Relaxed structures from a DFT study of interstitial Mg at the threading edge (a-type) dislocation in GaN (P63mc)

They can include metastable forms and reference structures, such as a clean host or a free molecule. Learned potentials proposed many of the starting structures, and made any amorphous part.

The defect in the dipole's cell (Ga340MgN340, charge -1, net moment 1 μB), relaxed in r2SCAN:
681
Lattice="27.1075 0 -0.0001 1.6682 27.6389 -0.0003 0 0 10.3674" pbc="T T T"
Ga 26.208 0.35 -0.001
Ga 24.296 8.397 -0.001
Ga 27.408 8.508 0
Ga 3.338 8.717 0
Ga 19.646 11.184 0
Ga 22.715 11.15 0
Ga 25.776 11.232 0.002
Ga 21.187 13.919 0
Ga 24.236 13.947 0.002
Ga 27.234 14.154 -0.001
Ga 22.707 16.612 0.004
Ga 1.557 17.143 0
Ga 24.109 19.308 0.043
Ga 21.371 19.546 0.001
Ga 27.044 19.86 0.005
N 18.04 8.447 1.947
N 21.163 8.38 1.948
N 24.296 8.403 1.948
N 27.409 8.52 1.947
N 14.952 8.594 1.944
N 3.343 8.736 1.94
N 11.94 8.809 1.933
N 6.171 9.142 1.892
N 9.125 9.194 1.885
N 19.652 11.201 1.94
N 22.712 11.165 1.941
N 16.623 11.348 1.94
N 25.765 11.251 1.942
N 1.664 11.455 1.939
N 13.633 11.553 1.937
N 4.597 11.768 1.925
N 10.7 11.828 1.921
N 7.642 11.92 1.918
N 21.194 13.946 1.932
N 24.221 13.975 1.934
N 18.192 14.096 1.933
N 27.212 14.178 1.937
N 15.213 14.311 1.937
N 3.07 14.451 1.936
N 12.236 14.528 1.933
N 6.108 14.62 1.932
N 9.19 14.643 1.931
N 22.711 16.678 1.922
N 19.736 16.812 1.916
N 25.677 16.881 1.93
N 16.778 17.067 1.934
N 1.534 17.16 1.94
N 4.57 17.338 1.939
N 13.782 17.261 1.937
N 7.651 17.409 1.939
N 10.735 17.382 1.938
N 21.28 19.505 1.928
N 24.131 19.538 1.892
N 18.396 19.81 1.921
N 27.037 19.867 1.948
N 2.978 20.048 1.938
N 15.388 19.994 1.935
N 6.081 20.148 1.943
N 12.318 20.116 1.941
N 9.206 20.17 1.943
N 20.396 22.445 1.93
N 25.085 22.495 1.919
N 17.221 22.657 1.924
N 28.285 22.69 1.935
N 4.397 22.83 1.948
N 14.034 22.804 1.943
N 10.83 22.891 1.949
N 19.43 0.144 1.964
N 22.786 0.141 1.963
N 16.038 0.313 1.96
N 26.214 0.322 1.962
N 2.515 0.509 1.962
N 12.643 0.517 1.96
N 5.909 0.68 1.967
N 9.263 0.687 1.966
N 17.812 2.922 1.96
N 21.123 2.865 1.959
N 24.443 2.907 1.961
N 0.718 3.058 1.962
N 14.454 3.078 1.96
N 4.135 3.254 1.967
N 11.048 3.283 1.965
N 7.595 3.459 1.979
N 19.517 5.625 1.955
N 22.766 5.611 1.956
N 16.255 5.718 1.957
N 26.039 5.679 1.958
N 2.263 5.837 1.963
N 12.943 5.887 1.96
N 5.681 6.106 1.974
N 9.53 6.166 1.97
N 7.618 22.901 1.95
N 22.753 24.965 1.979
N 19.265 25.192 1.959
N 26.293 25.225 1.962
N 2.589 25.42 1.954
N 15.873 25.404 1.953
N 5.936 25.57 1.957
N 9.242 25.624 1.958
N 12.542 25.564 1.956
Ga 19.46 1.997 2.588
Ga 22.785 1.993 2.588
Ga 16.101 2.15 2.588
Ga 26.164 2.15 2.592
Ga 2.462 2.339 2.595
Ga 12.709 2.354 2.591
Ga 5.892 2.531 2.597
Ga 9.293 2.543 2.596
Ga 21.137 4.707 2.589
Ga 24.415 4.747 2.59
Ga 17.866 4.765 2.588
Ga 0.632 4.886 2.593
Ga 14.558 4.912 2.588
Ga 4.023 5.082 2.599
Ga 11.172 5.119 2.593
Ga 7.58 5.317 2.635
Ga 22.737 7.45 2.592
Ga 19.581 7.465 2.592
Ga 25.892 7.515 2.594
Ga 16.444 7.556 2.591
Ga 1.908 7.656 2.596
Ga 13.352 7.707 2.591
Ga 4.939 7.867 2.597
Ga 10.352 7.917 2.59
Ga 21.173 10.215 2.593
Ga 24.264 10.237 2.594
Ga 18.095 10.285 2.592
Ga 15.06 10.436 2.59
Ga 27.331 10.357 2.594
Ga 3.235 10.573 2.591
Ga 12.068 10.646 2.586
Ga 6.155 10.936 2.589
Ga 9.152 10.976 2.586
Ga 19.655 13.028 2.591
Ga 22.716 12.989 2.592
Ga 25.771 13.079 2.594
Ga 16.641 13.186 2.588
Ga 1.667 13.293 2.591
Ga 13.657 13.395 2.587
Ga 4.631 13.581 2.592
Ga 10.684 13.635 2.589
Ga 7.653 13.716 2.59
Ga 21.187 15.756 2.589
Ga 24.248 15.787 2.597
Ga 18.19 15.924 2.585
Ga 27.238 16.009 2.595
Ga 15.222 16.153 2.586
Ga 3.097 16.28 2.593
Ga 6.125 16.438 2.592
Ga 12.227 16.353 2.589
Ga 9.185 16.46 2.591
Ga 22.715 18.459 2.602
Ga 19.746 18.617 2.579
Ga 25.684 18.697 2.62
Ga 16.833 18.91 2.58
Ga 1.506 19.002 2.594
Ga 13.819 19.095 2.586
Ga 4.549 19.169 2.591
Ga 7.646 19.237 2.59
Ga 10.747 19.21 2.589
Ga 18.7 21.628 2.571
Ga 26.755 21.705 2.593
Ga 15.582 21.822 2.578
Ga 2.817 21.877 2.583
Ga 12.408 21.947 2.583
Ga 6.02 21.979 2.587
Ga 9.219 22.002 2.586
Ga 20.923 24.222 2.584
Ga 24.646 24.242 2.602
Ga 17.505 24.468 2.576
Ga 28.049 24.499 2.58
Ga 14.167 24.634 2.582
Ga 4.292 24.657 2.585
Ga 7.596 24.735 2.587
Ga 10.876 24.727 2.586
Ga 22.777 26.854 2.585
Ga 19.365 27.024 2.585
Ga 26.211 27.046 2.588
Ga 2.517 27.242 2.589
Ga 15.963 27.234 2.585
Ga 5.908 27.407 2.59
Ga 12.587 27.405 2.587
Ga 9.252 27.467 2.59
Ga 7.663 8.432 2.716
Ga 23.919 21.288 2.715
Ga 21.501 21.19 2.859
N 21.138 4.723 4.548
N 17.868 4.779 4.547
N 24.415 4.77 4.548
N 14.566 4.928 4.548
N 16.454 7.55 4.536
N 19.584 7.465 4.539
N 22.736 7.452 4.54
N 25.886 7.517 4.539
N 1.893 7.651 4.534
N 13.375 7.693 4.53
N 4.911 7.845 4.525
N 10.391 7.889 4.518
N 7.67 8.143 4.511
N 21.172 10.206 4.535
N 24.267 10.229 4.535
N 18.091 10.27 4.533
N 27.338 10.343 4.534
N 15.056 10.415 4.532
N 3.247 10.554 4.53
N 12.063 10.624 4.526
N 6.173 10.891 4.507
N 9.141 10.935 4.502
N 19.646 13.01 4.528
N 22.718 12.976 4.529
N 25.781 13.065 4.531
N 16.628 13.164 4.529
N 1.685 13.271 4.531
N 13.641 13.37 4.529
N 4.65 13.555 4.523
N 10.672 13.611 4.521
N 7.657 13.694 4.517
N 21.18 15.739 4.515
N 24.246 15.779 4.523
N 18.18 15.904 4.523
N 27.247 15.988 4.532
N 15.208 16.127 4.528
N 3.112 16.257 4.53
N 12.215 16.333 4.528
N 6.133 16.42 4.528
N 9.183 16.444 4.528
N 22.698 18.477 4.505
N 19.75 18.606 4.503
N 25.645 18.679 4.538
N 16.826 18.882 4.523
N 1.504 18.978 4.532
N 13.814 19.078 4.532
N 4.554 19.155 4.535
N 7.648 19.227 4.535
N 10.746 19.199 4.534
N 18.729 21.609 4.535
N 26.755 21.694 4.55
N 15.591 21.816 4.539
N 2.827 21.876 4.54
N 12.411 21.946 4.541
N 6.026 21.981 4.542
N 9.222 22.003 4.542
N 17.51 24.478 4.545
N 28.052 24.531 4.546
N 14.17 24.648 4.547
N 4.298 24.679 4.549
N 10.878 24.74 4.548
N 7.601 24.751 4.549
N 15.963 27.26 4.55
N 19.457 2.018 4.553
N 22.788 2.024 4.553
N 16.103 2.168 4.551
N 26.168 2.19 4.552
N 2.466 2.378 4.557
N 12.71 2.382 4.555
N 5.897 2.557 4.566
N 9.293 2.565 4.565
N 0.629 4.914 4.55
N 4.022 5.112 4.56
N 11.179 5.142 4.557
N 7.592 5.329 4.592
N 23.802 21.27 4.566
N 20.956 24.153 4.556
N 24.621 24.315 4.569
N 22.774 26.884 4.559
N 19.373 27.024 4.554
N 26.216 27.096 4.551
N 2.523 27.284 4.552
N 5.914 27.436 4.555
N 12.587 27.428 4.554
N 9.255 27.489 4.555
Ga 21.28 19.601 5.116
Ga 20.555 22.267 5.129
Ga 19.44 0.156 5.177
Ga 22.796 0.164 5.179
Ga 16.05 0.324 5.178
Ga 26.21 0.351 5.183
Ga 2.511 0.539 5.184
Ga 12.647 0.542 5.18
Ga 5.907 0.699 5.183
Ga 9.264 0.704 5.181
Ga 17.816 2.937 5.178
Ga 21.126 2.878 5.178
Ga 24.445 2.929 5.179
Ga 0.715 3.086 5.182
Ga 14.46 3.097 5.178
Ga 4.133 3.285 5.182
Ga 11.05 3.313 5.179
Ga 7.595 3.467 5.183
Ga 19.52 5.63 5.178
Ga 22.766 5.618 5.179
Ga 16.262 5.723 5.175
Ga 26.035 5.69 5.179
Ga 2.254 5.85 5.176
Ga 12.952 5.893 5.17
Ga 5.681 6.129 5.172
Ga 9.524 6.195 5.166
Ga 18.042 8.437 5.181
Ga 21.164 8.375 5.182
Ga 24.295 8.399 5.183
Ga 27.406 8.511 5.184
Ga 14.959 8.577 5.18
Ga 3.336 8.718 5.184
Ga 11.952 8.784 5.178
Ga 6.207 9.088 5.163
Ga 9.101 9.139 5.157
Ga 19.648 11.188 5.182
Ga 22.714 11.156 5.184
Ga 25.772 11.241 5.185
Ga 16.617 11.329 5.181
Ga 1.675 11.439 5.183
Ga 13.626 11.529 5.178
Ga 4.619 11.742 5.178
Ga 10.684 11.8 5.175
Ga 7.645 11.896 5.175
Ga 21.191 13.936 5.181
Ga 24.227 13.971 5.184
Ga 18.183 14.08 5.18
Ga 27.227 14.165 5.185
Ga 15.199 14.287 5.178
Ga 3.089 14.434 5.182
Ga 12.221 14.506 5.18
Ga 6.117 14.606 5.181
Ga 9.184 14.628 5.18
Ga 22.699 16.693 5.171
Ga 19.736 16.81 5.181
Ga 25.682 16.879 5.196
Ga 16.77 17.044 5.176
Ga 1.542 17.151 5.184
Ga 13.773 17.242 5.18
Ga 4.574 17.328 5.183
Ga 7.65 17.401 5.182
Ga 10.728 17.37 5.182
Ga 18.403 19.783 5.172
Ga 27.013 19.872 5.178
Ga 2.963 20.045 5.185
Ga 15.394 19.979 5.178
Ga 6.075 20.146 5.183
Ga 12.319 20.108 5.182
Ga 9.203 20.167 5.183
Ga 17.256 22.652 5.181
Ga 28.259 22.695 5.192
Ga 4.386 22.838 5.182
Ga 14.045 22.807 5.179
Ga 7.614 22.909 5.182
Ga 10.833 22.897 5.181
Ga 22.803 24.987 5.181
Ga 19.298 25.166 5.175
Ga 26.285 25.25 5.191
Ga 2.577 25.444 5.183
Ga 15.885 25.423 5.176
Ga 5.93 25.589 5.181
Ga 9.241 25.639 5.181
Ga 12.545 25.58 5.179
Ga 24.091 19.577 5.29
Ga 25.007 22.486 5.31
N 21.319 19.506 7.044
N 19.432 0.145 7.145
N 22.789 0.149 7.148
N 16.045 0.302 7.143
N 26.22 0.333 7.145
N 2.516 0.51 7.146
N 12.647 0.512 7.144
N 17.812 2.922 7.142
N 21.122 2.867 7.142
N 24.444 2.911 7.144
N 0.721 3.062 7.145
N 14.456 3.073 7.143
N 11.05 3.281 7.149
N 19.516 5.625 7.139
N 22.765 5.611 7.139
N 16.255 5.717 7.14
N 26.04 5.68 7.142
N 2.264 5.838 7.146
N 12.944 5.886 7.144
N 18.039 8.446 7.13
N 21.163 8.38 7.131
N 24.296 8.403 7.132
N 27.41 8.52 7.131
N 14.952 8.595 7.128
N 3.343 8.738 7.123
N 11.94 8.808 7.117
N 6.171 9.143 7.076
N 9.126 9.194 7.069
N 19.65 11.197 7.123
N 22.712 11.162 7.124
N 25.766 11.249 7.124
N 16.624 11.35 7.124
N 1.663 11.458 7.123
N 13.633 11.554 7.12
N 4.598 11.769 7.108
N 10.7 11.828 7.105
N 7.642 11.92 7.101
N 21.189 13.934 7.113
N 24.223 13.967 7.116
N 18.194 14.101 7.119
N 27.21 14.184 7.123
N 15.213 14.313 7.121
N 3.071 14.453 7.119
N 12.237 14.529 7.117
N 6.108 14.621 7.116
N 9.19 14.644 7.115
N 22.702 16.633 7.088
N 19.745 16.826 7.113
N 25.666 16.9 7.127
N 16.782 17.072 7.117
N 1.534 17.164 7.122
N 4.57 17.338 7.122
N 13.785 17.263 7.121
N 7.651 17.41 7.122
N 10.737 17.383 7.122
N 18.423 19.81 7.11
N 27.023 19.868 7.108
N 2.969 20.047 7.126
N 15.404 19.992 7.12
N 6.08 20.147 7.127
N 12.325 20.115 7.126
N 9.208 20.169 7.128
N 20.65 22.366 7.101
N 17.305 22.634 7.135
N 28.268 22.68 7.137
N 4.393 22.826 7.134
N 14.061 22.797 7.133
N 7.619 22.899 7.135
N 10.839 22.889 7.135
N 22.757 24.987 7.148
N 19.291 25.159 7.141
N 26.311 25.256 7.144
N 2.588 25.419 7.142
N 15.887 25.392 7.138
N 5.936 25.569 7.142
N 9.244 25.622 7.143
N 12.547 25.56 7.141
N 5.909 0.679 7.151
N 9.265 0.685 7.15
N 4.136 3.254 7.15
N 7.596 3.459 7.163
N 5.682 6.106 7.158
N 9.531 6.165 7.154
N 24.038 19.615 7.188
N 25.042 22.524 7.202
Ga 22.739 18.411 7.728
Ga 20.977 24.207 7.749
Ga 19.459 1.997 7.771
Ga 22.786 1.998 7.772
Ga 16.103 2.143 7.771
Ga 26.168 2.156 7.776
Ga 2.463 2.34 7.779
Ga 12.711 2.35 7.775
Ga 5.893 2.53 7.781
Ga 9.294 2.541 7.779
Ga 21.137 4.708 7.773
Ga 24.415 4.75 7.774
Ga 17.865 4.764 7.772
Ga 0.633 4.889 7.777
Ga 14.559 4.91 7.772
Ga 4.024 5.082 7.783
Ga 11.173 5.117 7.777
Ga 7.581 5.317 7.818
Ga 19.581 7.465 7.775
Ga 22.737 7.45 7.776
Ga 25.893 7.516 7.777
Ga 16.444 7.555 7.775
Ga 1.909 7.657 7.779
Ga 13.352 7.707 7.775
Ga 4.94 7.867 7.78
Ga 10.352 7.917 7.774
Ga 21.173 10.214 7.776
Ga 24.264 10.237 7.777
Ga 18.094 10.283 7.775
Ga 15.06 10.437 7.774
Ga 27.332 10.356 7.777
Ga 3.235 10.575 7.774
Ga 12.069 10.646 7.77
Ga 6.155 10.936 7.773
Ga 9.152 10.976 7.77
Ga 19.652 13.023 7.773
Ga 22.716 12.987 7.773
Ga 25.774 13.077 7.774
Ga 16.642 13.189 7.772
Ga 1.665 13.298 7.773
Ga 13.658 13.396 7.77
Ga 4.63 13.582 7.775
Ga 10.685 13.636 7.773
Ga 7.653 13.717 7.774
Ga 21.183 15.741 7.768
Ga 24.252 15.781 7.767
Ga 18.195 15.933 7.768
Ga 27.228 16.026 7.768
Ga 15.226 16.157 7.769
Ga 3.094 16.283 7.774
Ga 6.124 16.439 7.775
Ga 12.229 16.355 7.772
Ga 9.186 16.461 7.774
Ga 19.796 18.648 7.758
Ga 25.604 18.768 7.753
Ga 16.856 18.915 7.767
Ga 1.479 19.007 7.771
Ga 13.83 19.097 7.77
Ga 4.543 19.17 7.773
Ga 7.646 19.238 7.773
Ga 10.752 19.211 7.773
Ga 21.987 21.115 7.833
Ga 18.854 21.61 7.75
Ga 26.661 21.687 7.765
Ga 15.629 21.816 7.763
Ga 2.8 21.876 7.77
Ga 12.423 21.946 7.768
Ga 6.017 21.978 7.771
Ga 9.223 22.002 7.771
Ga 24.628 24.26 7.785
Ga 17.525 24.457 7.765
Ga 28.034 24.491 7.765
Ga 14.176 24.629 7.767
Ga 4.289 24.655 7.769
Ga 7.597 24.734 7.771
Ga 10.879 24.725 7.77
Ga 22.78 26.864 7.769
Ga 19.375 27.008 7.763
Ga 26.217 27.059 7.777
Ga 2.515 27.242 7.773
Ga 15.968 27.226 7.769
Ga 5.907 27.406 7.774
Ga 12.59 27.402 7.771
Ga 9.253 27.466 7.773
Ga 7.663 8.432 7.9
N 19.452 2.035 9.736
N 22.79 2.035 9.737
N 16.098 2.177 9.734
N 26.169 2.191 9.737
N 2.465 2.375 9.741
N 12.709 2.382 9.738
N 5.896 2.556 9.75
N 9.293 2.563 9.749
N 21.137 4.728 9.731
N 17.865 4.785 9.731
N 24.416 4.772 9.732
N 0.63 4.914 9.734
N 14.564 4.931 9.731
N 4.022 5.111 9.744
N 11.178 5.143 9.741
N 19.583 7.466 9.723
N 22.736 7.453 9.723
N 25.888 7.517 9.722
N 1.895 7.65 9.718
N 16.453 7.552 9.72
N 13.375 7.695 9.714
N 4.912 7.843 9.708
N 10.392 7.889 9.702
N 7.671 8.142 9.695
N 21.171 10.204 9.718
N 24.268 10.226 9.719
N 18.089 10.27 9.717
N 27.341 10.338 9.717
N 15.056 10.418 9.715
N 3.25 10.552 9.713
N 12.063 10.626 9.709
N 6.175 10.89 9.691
N 9.142 10.936 9.686
N 19.642 13.005 9.711
N 22.718 12.969 9.712
N 25.79 13.053 9.713
N 16.631 13.168 9.713
N 1.692 13.267 9.713
N 13.644 13.373 9.713
N 4.654 13.552 9.706
N 10.674 13.612 9.704
N 7.659 13.693 9.701
N 21.176 15.719 9.699
N 24.263 15.749 9.704
N 18.19 15.915 9.705
N 27.266 15.978 9.709
N 15.216 16.133 9.712
N 3.122 16.251 9.713
N 12.22 16.335 9.712
N 6.137 16.42 9.711
N 9.186 16.444 9.711
N 22.7 18.371 9.668
N 19.819 18.64 9.692
N 25.691 18.667 9.696
N 16.864 18.894 9.71
N 1.515 18.961 9.716
N 13.831 19.081 9.716
N 4.559 19.153 9.717
N 7.652 19.228 9.718
N 10.753 19.2 9.718
N 22.074 21.234 9.731
N 18.867 21.621 9.711
N 26.729 21.615 9.705
N 15.632 21.815 9.72
N 2.812 21.873 9.727
N 12.426 21.946 9.724
N 6.022 21.981 9.726
N 9.226 22.003 9.726
N 20.956 24.253 9.733
N 24.552 24.41 9.722
N 17.524 24.483 9.73
N 28.025 24.519 9.735
N 14.176 24.646 9.73
N 4.291 24.677 9.733
N 10.881 24.739 9.732
N 7.6 24.75 9.733
N 22.761 26.933 9.743
N 19.363 27.053 9.731
N 26.215 27.104 9.741
N 2.518 27.277 9.737
N 15.964 27.259 9.733
N 5.912 27.434 9.739
N 12.588 27.426 9.737
N 9.255 27.487 9.739
N 7.591 5.328 9.776
Mg 24.938 22.484 10.244
Ga 9.523 6.195 10.35
Ga 6.208 9.086 10.347
Ga 9.102 9.139 10.341
Ga 18.453 19.8 10.35
Ga 20.65 22.407 10.346
Ga 17.316 22.644 10.338
Ga 28.212 22.669 10.344
Ga 19.431 0.178 10.36
Ga 22.792 0.175 10.359
Ga 16.045 0.336 10.361
Ga 2.508 0.535 10.366
Ga 12.647 0.542 10.363
Ga 5.906 0.697 10.366
Ga 9.264 0.703 10.365
Ga 17.812 2.944 10.361
Ga 21.125 2.883 10.361
Ga 24.447 2.931 10.363
Ga 0.715 3.086 10.366
Ga 14.457 3.101 10.361
Ga 4.132 3.283 10.366
Ga 11.05 3.313 10.362
Ga 7.595 3.466 10.366
Ga 19.519 5.632 10.362
Ga 22.766 5.619 10.363
Ga 16.26 5.725 10.359
Ga 26.036 5.69 10.362
Ga 2.255 5.849 10.36
Ga 12.951 5.895 10.353
Ga 5.681 6.128 10.356
Ga 18.041 8.437 10.365
Ga 21.163 8.374 10.366
Ga 14.959 8.579 10.364
Ga 11.952 8.786 10.362
Ga 16.617 11.332 10.364
Ga 1.677 11.435 10.366
Ga 13.626 11.531 10.362
Ga 4.621 11.74 10.361
Ga 10.684 11.801 10.359
Ga 7.646 11.896 10.358
Ga 18.186 14.086 10.362
Ga 15.202 14.291 10.362
Ga 3.094 14.43 10.366
Ga 12.223 14.508 10.363
Ga 6.119 14.606 10.364
Ga 9.185 14.629 10.363
Ga 19.749 16.822 10.352
Ga 25.704 16.835 10.366
Ga 16.779 17.051 10.36
Ga 13.778 17.244 10.364
Ga 4.579 17.327 10.366
Ga 7.653 17.401 10.366
Ga 10.732 17.37 10.365
Ga 2.968 20.042 10.362
Ga 15.417 19.979 10.361
Ga 6.078 20.146 10.366
Ga 12.329 20.108 10.364
Ga 9.208 20.167 10.366
Ga 4.376 22.836 10.362
Ga 14.067 22.804 10.357
Ga 7.614 22.908 10.364
Ga 10.839 22.896 10.363
Ga 22.793 25.045 10.362
Ga 19.298 25.204 10.356
Ga 26.243 25.248 10.36
Ga 2.562 25.433 10.361
Ga 15.891 25.42 10.36
Ga 5.927 25.586 10.364
Ga 9.241 25.637 10.364
Ga 12.548 25.578 10.362
